Relaxed point defects in PbSr4O5 (I4)

Each is one defect in a periodic cell, named by the atoms that it adds and removes. Nearby atoms may have rearranged, and its site needn't be the most stable one. Unless it was free, the lattice is the bulk crystal's, which may come from another functional.

One O vacancy (O24Pb5Sr20, charge +2), relaxed in r2SCAN:
49
Lattice="0 8.1496 -5.2186 8.1496 0 -5.2186 -4.0748 -4.0748 -7.8279" pbc="T T T"
Pb 4.061 4.075 -18.173
Sr 1.482 3.165 -15.642
Sr 2.442 0.842 -13.066
Pb 4.097 4.054 -13.133
O 3.218 -1.604 -13.02
O 4.923 1.605 -13.033
Sr -0.855 2.45 -13.027
O 1.582 3.221 -13.037
O 4.091 4.052 -10.978
Sr 4.927 1.63 -10.455
Sr 1.666 3.228 -10.46
Sr 3.231 6.484 -10.463
O 0.843 -2.502 -10.398
Sr 3.185 -1.519 -10.414
O 5.582 -0.884 -10.43
O -2.46 -0.813 -10.393
O 2.48 0.821 -10.406
Sr -3.195 1.518 -10.416
O -0.842 2.494 -10.407
Sr 6.517 4.914 -10.432
Sr -1.481 4.988 -10.411
O 0.862 5.621 -10.426
O 5.65 7.305 -10.404
Pb -0.01 0.008 -10.291
O -1.591 -3.238 -7.79
Sr 0.867 -2.485 -7.809
O 3.241 -1.581 -7.825
Sr -2.478 -0.857 -7.768
Sr 5.699 -0.843 -7.799
Sr 2.478 0.843 -7.808
O 4.902 1.612 -7.789
Sr 7.294 2.448 -7.767
Sr -0.829 2.498 -7.825
O 1.638 3.264 -7.776
O -1.578 4.919 -7.826
O 6.645 4.959 -7.803
Sr 0.848 5.734 -7.779
O 3.212 6.608 -7.8
O 0.008 0.019 -7.745
Pb 4.023 4.002 -7.743
O 4.064 4.057 -5.483
Pb 0.059 0.088 -5.32
O 2.402 0.807 -5.223
Sr 4.904 1.611 -5.177
O -0.799 2.433 -5.212
Sr 1.633 3.252 -5.202
O 0.821 5.663 -5.189
Sr 2.42 0.841 -2.536
O -0.012 0.02 -2.078

One O vacancy (O24Pb5Sr20, charge +1, atomic moments summing to 0.5 μB), relaxed in r2SCAN:
49
Lattice="0 8.1496 -5.2186 8.1496 0 -5.2186 -4.0748 -4.0748 -7.8279" pbc="T T T"
Pb 4.066 4.081 -18.067
Sr 1.49 3.169 -15.603
Pb 4.092 4.076 -13.1
O 3.231 -1.591 -12.969
Sr 2.444 0.839 -13.043
O 4.924 1.581 -12.998
Sr -0.853 2.448 -13
O 1.572 3.225 -13.004
O 4.084 4.066 -10.945
O 0.857 -2.53 -10.374
Sr 3.19 -1.514 -10.381
O 5.589 -0.87 -10.371
O -2.501 -0.836 -10.365
Pb -0.008 -0.007 -10.382
O 2.515 0.842 -10.38
Sr -3.195 1.514 -10.375
Sr 4.925 1.638 -10.431
O -0.858 2.532 -10.379
Sr 1.653 3.227 -10.436
Sr 6.527 4.915 -10.41
Sr -1.49 4.978 -10.371
O 0.873 5.611 -10.37
Sr 3.234 6.504 -10.423
O 5.648 7.308 -10.356
O 0.002 -0.002 -8.174
Sr 0.845 -2.456 -7.802
O 3.237 -1.584 -7.78
Sr -2.444 -0.848 -7.761
Sr 5.709 -0.828 -7.783
Sr 2.437 0.83 -7.784
O 4.889 1.597 -7.767
Sr 7.303 2.433 -7.767
Sr -0.825 2.454 -7.806
O 1.603 3.24 -7.763
Pb 4.036 4.001 -7.793
O -1.578 4.914 -7.783
O 6.629 4.948 -7.778
Sr 0.842 5.73 -7.765
O 3.208 6.606 -7.771
O -1.584 -3.238 -7.741
O 4.072 4.063 -5.603
Pb 0.033 0.072 -5.157
O 2.472 0.833 -5.154
Sr 4.909 1.616 -5.172
O -0.822 2.486 -5.15
Sr 1.637 3.246 -5.191
O 0.835 5.652 -5.137
O -0.005 0.019 -2.932
Sr 2.414 0.838 -2.542

One Sr vacancy (O25Pb5Sr19, charge -2), relaxed in r2SCAN:
49
Lattice="0 8.1496 -5.2186 8.1496 0 -5.2186 -4.0748 -4.0748 -7.8279" pbc="T T T"
O 4.093 4.096 -15.987
Sr 1.629 3.234 -15.614
O 3.068 -1.653 -12.956
Sr 2.531 0.784 -13.003
O 4.823 1.85 -13.029
Sr -0.821 2.377 -13.023
O 1.566 3.185 -12.99
Pb 4.061 4.064 -13.001
O -1.562 4.708 -12.97
O 4.07 4.068 -10.754
O -2.448 -0.809 -10.611
Sr 4.961 1.574 -10.46
Sr 3.281 -1.599 -10.409
Pb -0.064 -0.027 -10.377
O 2.606 0.867 -10.435
Sr -3.206 1.594 -10.403
O -0.855 2.494 -10.375
Sr 1.632 3.22 -10.434
Sr 6.53 4.917 -10.402
Sr -1.648 4.961 -10.438
O 0.808 5.615 -10.389
Sr 3.184 6.528 -10.4
O 0.821 -2.522 -10.332
O 5.549 7.26 -10.323
O 5.648 -0.841 -10.113
O 0.173 0.082 -8.204
Pb -3.962 -3.914 -7.764
Sr 0.742 -2.353 -7.79
Sr 2.48 0.866 -7.835
O 4.967 1.623 -7.758
Sr -0.864 2.37 -7.831
O 1.564 3.253 -7.829
Pb 4.12 4.035 -7.803
O 6.626 4.895 -7.765
Sr 0.838 5.698 -7.794
O 3.223 6.608 -7.774
O 3.162 -1.459 -7.73
Sr 5.694 -0.835 -7.702
Sr 7.392 2.452 -7.714
O -1.534 4.912 -7.739
O 4.082 4.028 -5.583
Pb -0.1 -0.006 -5.164
O 2.477 0.833 -5.168
O -0.845 2.484 -5.179
Sr 1.613 3.209 -5.245
O 0.849 5.606 -5.19
Sr 4.869 1.605 -5.148
O 0.015 0.02 -2.929
Sr 2.418 0.886 -2.505

One Pb vacancy (O25Pb4Sr20, charge -2), relaxed in r2SCAN:
49
Lattice="0 8.1496 -5.2186 8.1496 0 -5.2186 -4.0748 -4.0748 -7.8279" pbc="T T T"
Sr 1.659 3.255 -15.699
O 4.072 4.073 -15.393
Pb 4.081 4.079 -13.064
O 3.185 -1.416 -13.037
Sr 2.418 0.871 -13.048
O 4.936 1.58 -13.036
Sr -0.911 2.49 -13.039
O 1.553 3.258 -13.041
Sr 3.267 -1.652 -10.488
Sr -3.247 1.653 -10.48
Sr -1.658 4.912 -10.478
O 0.863 -2.503 -10.433
O -2.525 -0.869 -10.397
O 5.64 -0.845 -10.409
Pb 0.014 -0.003 -10.415
O 2.499 0.853 -10.408
Sr 4.91 1.647 -10.415
O -0.854 2.52 -10.421
Sr 1.627 3.255 -10.418
Sr 6.552 4.964 -10.406
O 0.819 5.635 -10.39
Sr 3.217 6.494 -10.401
O 5.504 7.248 -10.422
O 4.059 4.049 -10.318
O 0.017 0.022 -8.105
O -1.427 -3.166 -7.817
Sr 0.864 -2.433 -7.836
O 3.246 -1.542 -7.838
Sr -2.493 -0.894 -7.837
Sr 5.725 -0.847 -7.762
Sr 2.459 0.836 -7.819
O 4.932 1.542 -7.804
Sr -0.843 2.434 -7.824
Sr 7.316 2.428 -7.769
O 1.557 3.221 -7.812
Pb 4.063 4.089 -7.792
O -1.552 4.915 -7.822
O 6.597 4.941 -7.827
O 3.215 6.582 -7.792
Sr 0.813 5.723 -7.75
O 4.076 4.08 -5.344
Pb -0.014 -0.009 -5.167
O 2.519 0.813 -5.188
Sr 4.982 1.591 -5.208
O -0.857 2.488 -5.194
Sr 1.661 3.201 -5.19
O 0.89 5.489 -5.198
O 0.002 0.002 -2.92
Sr 2.43 0.826 -2.548

One interstitial O atom (O26Pb5Sr20, charge -2), relaxed in r2SCAN:
51
Lattice="0 8.1496 -5.2186 8.1496 0 -5.2186 -4.0748 -4.0748 -7.8279" pbc="T T T"
O 4.028 4.014 -15.785
Sr 1.613 3.259 -15.53
O 3.155 -1.438 -13.015
Sr 2.424 0.879 -12.982
Sr -0.873 2.449 -12.998
Pb 4.131 4.048 -13.034
O 4.943 1.521 -12.931
O 1.446 3.204 -12.922
O 4.112 4.091 -10.695
Sr -1.652 4.867 -10.517
O 0.855 -2.468 -10.356
Sr 3.235 -1.646 -10.448
O 5.613 -0.88 -10.446
Pb -0.036 -0.005 -10.398
O 2.562 0.869 -10.372
Sr 4.941 1.639 -10.409
O -0.788 2.467 -10.375
Sr 1.651 3.242 -10.423
O 0.844 5.637 -10.408
Sr 3.255 6.525 -10.405
Pb 8.042 8.029 -10.399
O -2.469 -0.857 -10.323
Sr -3.226 1.636 -10.315
Sr 6.523 4.943 -10.34
O 5.46 7.456 -10.088
O 0.016 -0.01 -8.189
O -1.818 4.596 -8.106
O -1.432 -3.204 -7.851
Sr 5.701 -0.858 -7.914
Sr 0.809 5.685 -7.875
Sr 0.884 -2.438 -7.789
O 3.248 -1.519 -7.78
Sr -2.461 -0.895 -7.785
Sr 2.475 0.86 -7.833
O 4.947 1.559 -7.774
Sr -0.822 2.401 -7.821
Sr 7.318 2.476 -7.778
Pb 4.07 4.117 -7.777
O 3.18 6.544 -7.752
O 1.553 3.228 -7.748
O 6.571 4.938 -7.725
O -0.816 6.521 -6.54
O 4.066 4.088 -5.549
Pb 0.09 0.106 -5.227
O 2.49 0.857 -5.218
Sr 4.91 1.654 -5.175
O -0.82 2.534 -5.195
Sr 1.64 3.265 -5.158
O 1.017 5.554 -4.858
O 0.122 0.235 -3.072
Sr 2.479 0.831 -2.562

One interstitial O atom (O26Pb5Sr20, charge -1, atomic moments summing to 0.9 μB), relaxed in r2SCAN:
51
Lattice="0 8.1496 -5.2186 8.1496 0 -5.2186 -4.0748 -4.0748 -7.8279" pbc="T T T"
O 4.043 4.042 -15.882
Sr 1.582 3.24 -15.514
O 3.198 -1.558 -13.017
Sr 2.428 0.841 -12.985
Sr -0.864 2.434 -12.979
Pb 4.12 4.061 -13.037
O 4.925 1.532 -12.94
O 1.474 3.191 -12.92
O 4.101 4.093 -10.795
Sr -1.623 4.895 -10.468
Sr 3.225 -1.626 -10.421
O 5.601 -0.87 -10.427
Pb -0.042 -0.019 -10.4
O 2.556 0.854 -10.38
Sr 4.936 1.641 -10.422
O -0.812 2.499 -10.351
Sr 1.64 3.231 -10.42
Sr 6.526 4.944 -10.383
O 0.853 5.63 -10.407
Sr 3.266 6.525 -10.408
O 0.847 -2.467 -10.336
O -2.466 -0.839 -10.324
Sr -3.223 1.615 -10.311
Pb 8.038 8.007 -10.32
O 5.503 7.439 -10.081
O 0.007 -0.016 -8.2
O -1.804 4.686 -7.988
Sr 5.694 -0.824 -7.909
Sr 0.863 5.694 -7.883
O -1.537 -3.239 -7.823
Sr 0.853 -2.449 -7.775
O 3.234 -1.551 -7.776
Sr -2.458 -0.884 -7.775
Sr 2.465 0.852 -7.826
O 4.932 1.578 -7.775
Sr -0.823 2.419 -7.809
Sr 7.33 2.465 -7.798
O 1.555 3.226 -7.752
Pb 4.095 4.091 -7.786
O 6.565 4.927 -7.729
O 3.197 6.562 -7.748
O -0.76 6.6 -6.558
O 4.082 4.074 -5.581
Pb 0.088 0.116 -5.247
O 2.494 0.845 -5.218
Sr 4.896 1.635 -5.172
O -0.822 2.54 -5.199
Sr 1.643 3.263 -5.167
O 1 5.572 -4.858
O 0.124 0.245 -3.111
Sr 2.461 0.842 -2.571

One interstitial O atom (O26Pb5Sr20, charge -3, atomic moments summing to 0.5 μB), loosely relaxed in r2SCAN:
51
Lattice="0 8.1496 -5.2186 8.1496 0 -5.2186 -4.0748 -4.0748 -7.8279" pbc="T T T"
Sr 1.605 3.269 -15.533
O 3.995 4.133 -15.306
Sr 2.425 0.928 -13.002
O 4.956 1.549 -12.991
Sr -0.904 2.429 -13.022
O 1.43 3.238 -12.962
Pb 4.195 4.102 -13.034
O 3.154 -1.308 -12.914
Sr -1.688 4.87 -10.54
O 0.858 -2.462 -10.387
Sr 3.232 -1.594 -10.425
O 5.644 -0.854 -10.447
Pb -0.058 -0.006 -10.434
O 2.549 0.901 -10.379
Sr -3.239 1.645 -10.404
Sr 4.93 1.671 -10.429
O -0.823 2.488 -10.415
Sr 1.643 3.255 -10.438
O 0.834 5.64 -10.441
Sr 3.266 6.52 -10.396
Pb 7.846 8.049 -10.435
O -2.497 -0.876 -10.333
O 4.101 4.089 -10.298
Sr 6.58 4.91 -10.322
O 5.453 7.459 -10.108
O 0.016 -0.007 -8.194
O -1.738 4.62 -8.137
O -1.45 -3.186 -7.869
Sr 5.748 -0.829 -7.907
Sr -0.824 2.395 -7.851
Sr 0.828 5.65 -7.881
Sr 0.868 -2.441 -7.819
O 3.261 -1.501 -7.788
Sr -2.493 -0.887 -7.813
Sr 2.481 0.851 -7.84
O 4.944 1.578 -7.82
Sr 7.336 2.423 -7.757
O 1.541 3.189 -7.8
Pb 4.096 4.094 -7.781
O 3.179 6.572 -7.773
O 6.589 4.938 -7.748
O -0.781 6.482 -6.559
O 4.1 4.078 -5.403
Pb 0.06 0.023 -5.304
O 2.55 0.811 -5.243
Sr 4.932 1.679 -5.195
O -0.844 2.498 -5.221
Sr 1.651 3.162 -5.191
O 1.087 5.365 -4.92
O 0.128 0.182 -3.179
Sr 2.459 0.821 -2.577

One interstitial Sr atom (O25Pb5Sr21, charge +2), loosely relaxed in r2SCAN:
51
Lattice="0 8.1496 -5.2186 8.1496 0 -5.2186 -4.0748 -4.0748 -7.8279" pbc="T T T"
O 3.86 3.962 -16.141
Sr 1.57 3.223 -15.597
O 3.223 -1.669 -12.982
Sr 2.469 0.775 -12.96
Sr -0.699 2.445 -12.996
O 1.705 3.222 -12.952
Pb 3.97 3.972 -12.969
O 4.894 1.581 -12.947
O 4.122 4.025 -10.778
Sr -2.042 4.513 -10.766
O 0.961 5.46 -10.474
O 0.796 -2.511 -10.356
Sr 3.158 -1.675 -10.356
O 5.505 -1.004 -10.42
O 2.572 0.809 -10.387
Sr -3.319 1.533 -10.356
Sr 4.941 1.551 -10.397
O -0.881 2.456 -10.398
Sr 1.66 3.183 -10.351
Sr 6.525 4.926 -10.396
O 5.552 7.332 -10.353
O -2.485 -0.815 -10.321
Pb -0.05 -0.017 -10.323
Sr 3.161 6.465 -10.32
O -0.018 0.061 -8.126
Sr 2.449 0.892 -7.876
Sr -0.884 2.576 -7.889
O -1.57 -3.267 -7.805
Sr 0.817 -2.418 -7.751
Sr -2.435 -0.854 -7.764
Pb 4.25 4.005 -7.795
O 6.522 4.85 -7.76
O 3.121 -1.524 -7.691
O 4.943 1.587 -7.739
Sr 7.348 2.415 -7.749
O 1.518 3.152 -7.666
O -1.394 5.071 -7.658
O 3.252 6.608 -7.736
Sr 5.36 -0.823 -7.575
Sr 1.151 5.482 -7.437
O 4.144 4.109 -5.571
Pb 0.303 0.67 -5.429
Pb 7.908 -0.023 -5.308
O 2.494 0.973 -5.179
O -0.707 2.621 -5.166
Sr 4.882 1.678 -5.111
Sr 1.812 3.384 -5.045
O 0.945 5.66 -5.042
Sr -0.7 -1.654 -4.149
O 0.12 0.219 -3.122
Sr 2.446 0.835 -2.491

One interstitial Sr atom (O25Pb5Sr21, charge +1, atomic moments summing to 0.6 μB), loosely relaxed in r2SCAN:
51
Lattice="0 8.1496 -5.2186 8.1496 0 -5.2186 -4.0748 -4.0748 -7.8279" pbc="T T T"
O 3.954 3.971 -15.808
Sr 1.605 3.224 -15.611
O 3.236 -1.639 -13.006
Sr 2.47 0.776 -12.985
O 4.916 1.594 -12.987
Sr -0.74 2.428 -12.976
O 1.664 3.215 -12.982
Pb 3.957 3.979 -12.97
O 4.085 4.04 -10.699
Sr -1.926 4.62 -10.628
O 0.882 5.486 -10.461
O 0.793 -2.507 -10.359
Sr 3.174 -1.687 -10.367
O 5.495 -0.966 -10.425
O -2.493 -0.865 -10.361
Pb -0.029 -0.067 -10.389
O 2.552 0.811 -10.423
Sr -3.308 1.54 -10.389
Sr 4.965 1.577 -10.431
O -0.884 2.462 -10.424
Sr 1.647 3.209 -10.389
Sr 6.504 4.918 -10.386
Sr 3.125 6.486 -10.319
O 5.543 7.297 -10.33
O -0.055 -0.025 -8.182
Sr 2.518 0.924 -7.958
Sr -0.887 2.633 -7.954
O -1.593 -3.275 -7.787
Sr 0.811 -2.436 -7.757
Sr -2.466 -0.86 -7.78
O 4.941 1.529 -7.768
Sr 7.326 2.371 -7.794
O 1.591 3.233 -7.805
Pb 4.212 4.042 -7.809
O 6.547 4.862 -7.767
O -1.42 5.069 -7.801
O 3.096 -1.505 -7.718
O 3.258 6.557 -7.73
Sr 5.378 -0.877 -7.512
Sr 1.084 5.523 -7.449
Pb 0.348 0.762 -5.848
O 4.135 4.084 -5.545
Pb 8.043 0.005 -5.225
O 2.579 0.87 -5.09
Sr 4.909 1.639 -5.135
O -0.847 2.625 -5.148
Sr 1.797 3.315 -5.081
O 0.936 5.587 -5.065
Sr -0.635 -1.36 -4.137
O 0.034 0.034 -2.457
Sr 2.424 0.801 -2.518

One interstitial Pb atom (O25Pb6Sr20, charge +4), loosely relaxed in r2SCAN:
51
Lattice="0 8.1496 -5.2186 8.1496 0 -5.2186 -4.0748 -4.0748 -7.8279" pbc="T T T"
O 3.944 3.96 -15.934
Sr 1.565 3.235 -15.608
O 3.233 -1.651 -12.96
Sr 2.473 0.763 -12.97
O 4.875 1.527 -12.99
Sr -0.763 2.465 -13.006
Pb 3.854 4.064 -12.957
O 1.694 3.272 -12.926
O 4.074 4.058 -10.728
Sr -1.893 4.645 -10.627
Sr 4.948 1.607 -10.456
O 0.812 -2.496 -10.356
Sr 3.198 -1.713 -10.39
O 2.518 0.806 -10.407
Sr -3.354 1.535 -10.369
O -0.872 2.417 -10.444
Sr 1.628 3.158 -10.417
O 0.85 5.491 -10.393
Pb 8.045 8.105 -10.402
O 5.667 -0.974 -10.33
O -2.52 -0.874 -10.306
Pb 0.037 -0.013 -10.322
Sr 6.519 4.919 -10.336
Sr 3.183 6.484 -10.32
O 5.602 7.275 -10.332
O -1.226 5.285 -8.216
O -0.007 0.043 -8.063
Sr -1.145 2.728 -8.051
Sr 2.656 0.833 -7.961
O -1.577 -3.273 -7.805
Sr 0.787 -2.415 -7.794
Sr -2.467 -0.867 -7.805
O 4.991 1.549 -7.767
O 6.407 4.787 -7.799
O 3.239 6.547 -7.757
O 3.142 -1.618 -7.721
Sr 7.337 2.343 -7.746
Pb 4.258 4.013 -7.742
Sr 5.486 -0.914 -7.563
Sr 1.111 5.345 -7.468
O 1.191 2.756 -7.307
Pb 0.375 1.007 -6.019
O 4.153 4.104 -5.494
O 2.467 0.89 -5.183
Sr 4.916 1.624 -5.137
O -0.877 2.585 -5.127
O 0.856 5.627 -5.078
Sr 1.871 3.393 -4.902
Pb -0.415 -1.117 -4.335
O -0.017 -0.161 -2.451
Sr 2.441 0.787 -2.505

One interstitial Pb atom (O25Pb6Sr20, charge +2), loosely relaxed in r2SCAN:
51
Lattice="0 8.1496 -5.2186 8.1496 0 -5.2186 -4.0748 -4.0748 -7.8279" pbc="T T T"
O 3.812 3.961 -16.132
Sr 1.56 3.222 -15.581
O 3.208 -1.682 -12.999
Sr 2.474 0.764 -12.95
O 4.887 1.582 -12.968
Sr -0.693 2.438 -12.982
Pb 3.959 3.989 -12.958
O 1.715 3.216 -12.947
O 4.133 4.035 -10.774
Sr -2.092 4.444 -10.785
O 1.097 5.463 -10.46
Sr 3.139 -1.685 -10.366
O 5.42 -0.903 -10.435
O 2.545 0.809 -10.384
Sr 4.937 1.575 -10.421
O -0.872 2.439 -10.384
Sr 6.537 4.922 -10.379
O 5.593 7.343 -10.355
O 0.777 -2.511 -10.347
O -2.505 -0.843 -10.311
Pb -0.034 -0.013 -10.316
Sr -3.333 1.499 -10.348
Sr 1.666 3.17 -10.345
Sr 3.227 6.49 -10.309
O -0.013 0.059 -8.108
Sr 2.472 0.884 -7.882
Sr -0.901 2.591 -7.894
O -1.539 -3.256 -7.797
Sr -2.451 -0.859 -7.751
Sr 7.333 2.393 -7.766
Pb 4.246 3.994 -7.784
O 6.512 4.831 -7.751
Sr 0.83 -2.429 -7.74
O 3.137 -1.542 -7.708
O 4.935 1.588 -7.741
O 3.262 6.603 -7.719
Sr 5.39 -0.835 -7.598
O 1.499 3.125 -7.646
O -1.361 5.095 -7.629
Sr 1.151 5.479 -7.412
O 4.146 4.104 -5.557
Pb 0.298 0.683 -5.517
Pb 7.881 -0.024 -5.296
O 2.503 0.957 -5.174
Sr 4.877 1.67 -5.109
O -0.728 2.625 -5.149
Sr 1.809 3.371 -5.03
O 0.954 5.653 -5.01
Pb -0.656 -1.637 -4.264
O 0.083 0.135 -3.104
Sr 2.441 0.813 -2.493

One interstitial Pb atom (O25Pb6Sr20, charge +3, atomic moments summing to 0.9 μB), loosely relaxed in r2SCAN:
51
Lattice="0 8.1496 -5.2186 8.1496 0 -5.2186 -4.0748 -4.0748 -7.8279" pbc="T T T"
O 3.953 3.959 -15.853
Sr 1.569 3.231 -15.606
O 3.235 -1.645 -12.965
Sr 2.47 0.755 -12.967
O 4.878 1.528 -12.996
Sr -0.772 2.464 -13
Pb 3.862 4.059 -12.967
O 1.682 3.25 -12.941
O 4.075 4.051 -10.726
Sr -1.884 4.674 -10.605
Sr 4.968 1.602 -10.451
O -0.894 2.437 -10.453
O 0.801 -2.511 -10.352
Sr 3.199 -1.707 -10.39
Pb 0.029 -0.047 -10.358
O 2.539 0.794 -10.404
Sr -3.346 1.537 -10.377
Sr 1.63 3.142 -10.414
O 0.887 5.434 -10.397
Pb 8.052 8.11 -10.38
O 5.611 -0.963 -10.346
O -2.527 -0.884 -10.311
Sr 6.513 4.927 -10.349
Sr 3.169 6.483 -10.319
O 5.592 7.291 -10.329
O -0.005 -0.008 -8.158
Sr -1.126 2.72 -8.07
O -1.267 5.239 -8.143
Sr 2.637 0.831 -7.965
O -1.571 -3.267 -7.795
Sr 0.798 -2.428 -7.777
Sr -2.459 -0.865 -7.799
O 4.971 1.54 -7.762
Pb 4.25 4.015 -7.775
O 6.424 4.803 -7.793
O 3.244 6.545 -7.752
O 3.15 -1.609 -7.722
Sr 7.325 2.341 -7.744
Sr 5.497 -0.913 -7.565
Sr 1.099 5.36 -7.476
O 1.234 2.825 -7.377
Pb 0.366 1.026 -6.044
O 4.148 4.106 -5.547
O 2.484 0.896 -5.154
Sr 4.911 1.628 -5.139
O -0.875 2.628 -5.082
O 0.866 5.621 -5.077
Sr 1.87 3.391 -4.92
Pb -0.4 -1.11 -4.317
Sr 2.424 0.776 -2.499
O -0.018 -0.114 -2.375

One interstitial Pb atom (O25Pb6Sr20, charge +1, atomic moments summing to 0.7 μB), relaxed in r2SCAN:
51
Lattice="0 8.1496 -5.2186 8.1496 0 -5.2186 -4.0748 -4.0748 -7.8279" pbc="T T T"
O 3.967 3.976 -15.755
Sr 1.59 3.214 -15.598
O 3.217 -1.618 -12.988
Sr 2.449 0.787 -12.983
O 4.913 1.568 -13
Sr -0.784 2.454 -12.985
O 1.601 3.213 -12.971
Pb 3.966 4.004 -12.945
O 4.064 4.029 -10.662
Sr -1.872 4.677 -10.501
Sr 3.171 -1.7 -10.384
O -2.478 -0.865 -10.36
O 5.457 -0.93 -10.448
Pb -0.033 -0.113 -10.379
O 2.569 0.808 -10.439
Sr -3.337 1.553 -10.385
Sr 4.972 1.584 -10.447
O -0.915 2.445 -10.446
Sr 1.633 3.168 -10.399
Sr 6.494 4.88 -10.373
O 0.891 5.459 -10.395
Pb 8.082 8.111 -10.373
O 0.791 -2.52 -10.341
Sr 3.168 6.485 -10.329
O 5.565 7.264 -10.318
O -0.074 -0.085 -8.181
Sr 2.662 0.887 -8.03
Sr -0.955 2.581 -8.019
Sr -2.487 -0.887 -7.792
O 5.004 1.485 -7.773
Sr 7.334 2.37 -7.76
O 1.539 3.15 -7.773
Pb 4.178 4.087 -7.786
O 6.513 4.857 -7.758
O -1.595 -3.277 -7.744
Sr 0.803 -2.458 -7.748
O 3.121 -1.534 -7.711
O -1.555 4.911 -7.73
O 3.217 6.509 -7.738
Sr 5.495 -0.965 -7.552
Sr 0.932 5.491 -7.551
Pb 0.499 0.947 -6.002
O 4.134 4.087 -5.524
Sr 4.93 1.61 -5.164
O -0.825 2.577 -5.091
O 0.872 5.616 -5.09
O 2.592 0.896 -5.042
Sr 1.832 3.399 -5.036
Pb -0.498 -1.008 -4.401
Sr 2.43 0.787 -2.502
O 0.029 -0.021 -2.38

O in place of one Sr atom (O26Pb5Sr19, charge +2), loosely relaxed in r2SCAN:
50
Lattice="0 8.1496 -5.2186 8.1496 0 -5.2186 -4.0748 -4.0748 -7.8279" pbc="T T T"
Pb 4.125 4.001 -18.065
O 4.096 4.028 -15.889
Sr 1.652 3.222 -15.588
O 3.262 -2.167 -13.082
O 4.741 2.095 -13.054
Sr -0.796 2.33 -13.07
O 5.09 0.62 -12.966
Sr 2.55 0.837 -13.044
O 1.532 3.289 -13.043
O -1.887 4.559 -13.004
Pb 3.997 4.35 -12.897
O 0.135 -0.049 -12.669
O -2.151 -0.768 -10.73
Sr 3.36 -1.619 -10.531
Pb -0.009 -0.077 -10.484
O 2.456 0.738 -10.528
Sr 4.967 1.5 -10.51
O 0.803 -2.321 -10.416
O -0.749 2.191 -10.444
Sr 1.601 3.173 -10.442
O 4.072 4.107 -10.367
Sr 6.556 4.826 -10.419
Sr -1.67 4.885 -10.371
O 0.773 5.592 -10.414
Sr -3.179 1.486 -10.309
Sr 3.119 6.554 -10.34
O 5.99 7.339 -10.345
O 5.737 -0.891 -10.081
O 0.244 0.008 -8.401
Pb 4.143 3.984 -7.965
Sr 2.51 0.81 -7.863
O 4.964 1.667 -7.866
O 1.576 3.204 -7.852
Sr 0.679 -2.377 -7.8
Sr -0.861 2.208 -7.819
Sr 7.422 2.414 -7.754
O 6.594 4.835 -7.787
O -1.606 4.883 -7.771
Sr 0.816 5.653 -7.829
O 3.267 6.614 -7.836
O 3.219 -1.593 -7.706
Sr 5.766 -0.818 -7.689
Sr 1.65 3.093 -5.315
O 2.572 0.817 -5.233
Sr 4.895 1.594 -5.179
O -0.799 2.416 -5.17
O 0.717 5.918 -5.209
Pb -0.172 -0.105 -5.124
O 0.026 -0.017 -2.836
Sr 2.409 0.854 -2.531

O in place of one Sr atom (O26Pb5Sr19, charge -2), loosely relaxed in r2SCAN:
50
Lattice="0 8.1496 -5.2186 8.1496 0 -5.2186 -4.0748 -4.0748 -7.8279" pbc="T T T"
O 4.044 4.124 -15.994
Sr 1.602 3.259 -15.553
O 4.819 1.877 -13.055
Pb 3.916 -3.883 -12.978
Sr 2.56 0.775 -13.012
Sr -0.785 2.224 -13.035
O 1.601 3.124 -12.996
Pb 4.05 4.073 -13.016
O -1.32 4.454 -12.972
O 2.999 -1.69 -12.946
O 4.074 4.112 -10.767
O -2.455 -0.76 -10.645
O 2.618 0.894 -10.453
Sr -3.225 1.63 -10.454
Sr 4.961 1.59 -10.491
Sr 1.614 3.24 -10.463
Sr -1.674 5.02 -10.516
Sr 3.263 -1.569 -10.393
Pb -0.101 -0.002 -10.364
O -0.87 2.502 -10.403
Sr 6.541 4.912 -10.428
O 0.827 5.645 -10.401
Sr 3.188 6.556 -10.391
O 0.802 -2.507 -10.314
O 5.689 7.353 -10.315
O 5.616 -0.797 -10.104
O 0.212 0.174 -8.217
Sr 2.494 0.913 -7.859
Sr -0.871 2.407 -7.87
O 1.561 3.278 -7.857
O -1.778 -2.278 -7.763
Sr 0.757 -2.272 -7.783
O 4.969 1.647 -7.765
Pb 4.137 4.019 -7.84
O -1.542 4.942 -7.773
O 6.608 4.91 -7.786
Sr 0.836 5.723 -7.804
O 3.234 6.613 -7.791
O 3.173 -1.415 -7.715
Sr 5.683 -0.821 -7.727
Sr 7.391 2.474 -7.731
O 4.084 4 -5.613
Sr 1.576 3.189 -5.275
Pb -0.115 0.004 -5.173
O 2.45 0.824 -5.156
O -0.856 2.503 -5.182
O 0.837 5.555 -5.221
Sr 4.791 1.645 -5.122
O -0.005 0.044 -2.933
Sr 2.383 0.916 -2.416

O in place of one Sr atom (O26Pb5Sr19, charge -4), loosely relaxed in r2SCAN:
50
Lattice="0 8.1496 -5.2186 8.1496 0 -5.2186 -4.0748 -4.0748 -7.8279" pbc="T T T"
O 4.046 3.966 -15.896
Sr 1.65 3.25 -15.645
O 2.848 -1.56 -13.253
O -1.284 4.562 -13.198
Sr 2.578 0.783 -13.056
O 4.846 1.89 -13.073
Sr -0.798 2.311 -13.057
O 1.632 3.16 -13.014
Pb 4.054 4.089 -13.037
O -2.427 -0.836 -10.656
O 4.059 4.074 -10.748
O 2.616 0.878 -10.473
Sr -3.209 1.621 -10.488
Sr 4.941 1.634 -10.476
Sr 1.612 3.218 -10.473
O 0.882 -2.48 -10.379
Sr 3.414 -1.539 -10.403
Pb -0.067 -0.047 -10.429
O -0.858 2.499 -10.407
Sr -1.656 5.027 -10.44
Sr 6.557 4.967 -10.41
O 0.8 5.585 -10.408
Sr 3.147 6.52 -10.41
O 5.449 7.23 -10.267
O 5.797 -0.523 -9.781
O 0.19 0.105 -8.268
Sr -0.864 2.375 -7.871
O 1.548 3.236 -7.874
Sr 0.74 -2.338 -7.823
Sr 2.49 0.86 -7.844
O 4.899 1.685 -7.786
Sr 7.379 2.463 -7.8
Pb 4.129 4.015 -7.826
O 6.631 4.9 -7.823
Sr 0.844 5.722 -7.771
O 3.208 6.574 -7.826
Pb -3.75 -3.459 -7.703
O 3.21 -1.442 -7.733
O -1.522 4.953 -7.733
Sr 5.778 -0.759 -7.519
O -2.947 -1.821 -6.669
O 4.055 4.012 -5.606
Sr 1.61 3.156 -5.291
Pb -0.222 -0.01 -5.163
O 2.519 0.827 -5.238
O -0.871 2.512 -5.235
O 0.891 5.469 -5.23
Sr 4.834 1.609 -5.137
O 0.106 0.045 -2.956
Sr 2.462 0.848 -2.557
